Relaxed structures from a DFT study of the reaction Al* + TaCl5(g) → [1 Ta in Al's place, with 2 Cl adsorbed]* + AlCl3(g) at a top Al atom (originally bonded to 3 O) on bare α-Al2O3(0001)

They can include metastable forms and reference structures, such as a clean host or a free molecule. Learned potentials proposed many of the starting structures, and made any amorphous part.

A slab (Al55Cl2O84Ta), relaxed in r2SCAN+rVV10 with the first 35 atoms held:
142
Lattice="12.5758 0 0 -6.2879 10.891 0 0 0 27.5" pbc="T T F"
Al 0.001 0 6
Al 8.085 1.556 6
Al 3.594 3.112 6
Al -0.897 4.668 6
Al 7.187 6.224 6
Al 2.696 7.78 6
Al -1.796 9.335 6
O 11.002 0.59 6.137
O 1.299 1.069 6.137
O 3.871 1.453 6.137
O 6.511 2.146 6.137
O 9.383 2.625 6.137
O -0.621 3.009 6.137
O 2.019 3.702 6.137
O 4.892 4.181 6.137
O 7.464 4.565 6.137
O -2.472 5.258 6.137
O 0.401 5.737 6.137
O 2.972 6.121 6.137
O 5.612 6.814 6.137
O -4.091 7.293 6.137
O -1.519 7.677 6.137
O 1.121 8.369 6.137
O 3.994 8.848 6.137
O 6.565 9.233 6.137
O -3.37 9.925 6.137
O -0.498 10.404 6.137
O 2.074 10.789 6.137
Al 5.391 1.038 7.002
Al 0.899 2.594 7.002
Al 8.984 4.149 7.002
Al 4.492 5.705 7.002
Al 0.001 7.261 7.002
Al -4.491 8.817 7.002
Al 3.594 10.373 7.002
Al 2.694 0.519 7.284
Al 10.78 2.071 7.283
Al 6.288 3.629 7.281
Al 1.799 5.188 7.282
Al -2.694 6.744 7.282
Al 5.387 8.301 7.284
Al 0.903 9.853 7.284
O 4.275 0.065 8.283
O 6.784 0.566 8.275
O 9.597 0.937 8.269
O -0.209 1.625 8.279
O 2.301 2.118 8.282
O 5.103 2.491 8.285
O 7.87 3.177 8.284
O 10.384 3.676 8.285
O 0.611 4.047 8.285
O 3.376 4.727 8.279
O 5.893 5.223 8.279
O 8.698 5.6 8.288
O -1.114 6.289 8.28
O 1.402 6.785 8.281
O 4.205 7.148 8.274
O 6.976 7.838 8.283
O -3.09 8.338 8.287
O -0.288 8.715 8.28
O 2.479 9.395 8.274
O 5 9.892 8.273
O -4.777 10.268 8.282
Al 8.092 1.549 9.153
Al 3.588 3.111 9.173
Al -0.898 4.673 9.156
Al 7.18 6.218 9.156
Al 2.701 7.781 9.183
Al -1.793 9.343 9.175
Al 6.287 10.89 9.176
Al 5.395 1.037 9.587
Al 0.895 2.591 9.588
Al 8.985 4.145 9.607
Al 4.48 5.718 9.582
Al 0.018 7.272 9.581
Al -4.494 8.818 9.587
Al 3.593 10.356 9.612
O 8.352 0.117 10.43
O 11.196 0.48 10.428
O 3.813 8.723 10.44
O 1.115 0.981 10.481
O 3.884 1.664 10.483
O 6.697 2.052 10.482
O 9.203 2.53 10.48
O -0.636 3.223 10.488
O 2.188 3.59 10.485
O 4.702 4.093 10.47
O 7.47 4.773 10.487
O -2.295 5.152 10.491
O 0.216 5.646 10.472
O 2.979 6.323 10.476
O 5.788 6.698 10.474
O 8.309 7.175 10.487
O -1.5 7.887 10.47
O 1.295 8.26 10.475
O 6.583 9.433 10.482
O -3.197 9.808 10.482
O -0.682 10.315 10.485
Al 10.769 2 11.419
Al 6.263 3.636 11.407
Al -2.663 6.765 11.414
Al 2.681 0.519 11.477
Al 1.813 5.205 11.478
Al 5.359 8.338 11.498
Al 0.936 9.853 11.496
Al 8.128 1.494 11.716
Al -0.877 4.688 11.713
Al 7.151 6.234 11.713
Al 3.594 3.11 11.76
Al 2.709 7.827 11.776
Al -1.792 9.342 11.761
Al 6.248 10.883 11.775
O 6.968 0.469 12.615
O 9.625 1.127 12.586
O -0.414 1.556 12.599
O 2.479 2.007 12.631
O 5.141 2.7 12.605
O 0.609 4.257 12.62
O 3.206 4.636 12.627
O 6.089 5.099 12.629
O -1.309 6.189 12.625
O 1.577 6.684 12.619
O 4.223 7.352 12.622
O 6.796 7.734 12.624
O -2.934 8.206 12.602
O -0.278 8.918 12.628
O 2.342 9.364 12.578
O 5.105 9.806 12.583
O -4.783 10.485 12.625
O -2.204 10.858 12.629
O 7.721 3.073 12.658
O -2.034 3.596 12.68
O 8.693 5.762 12.668
Al 5.388 1.032 12.766
Al 0.903 2.596 12.766
Al 4.505 5.703 12.797
Al 0.004 7.264 12.802
Al -4.503 8.829 12.774
Al 3.592 10.394 13.265
Ta 8.979 4.131 13.439
Cl 3.577 10.468 15.397
Cl 8.957 4.168 15.724
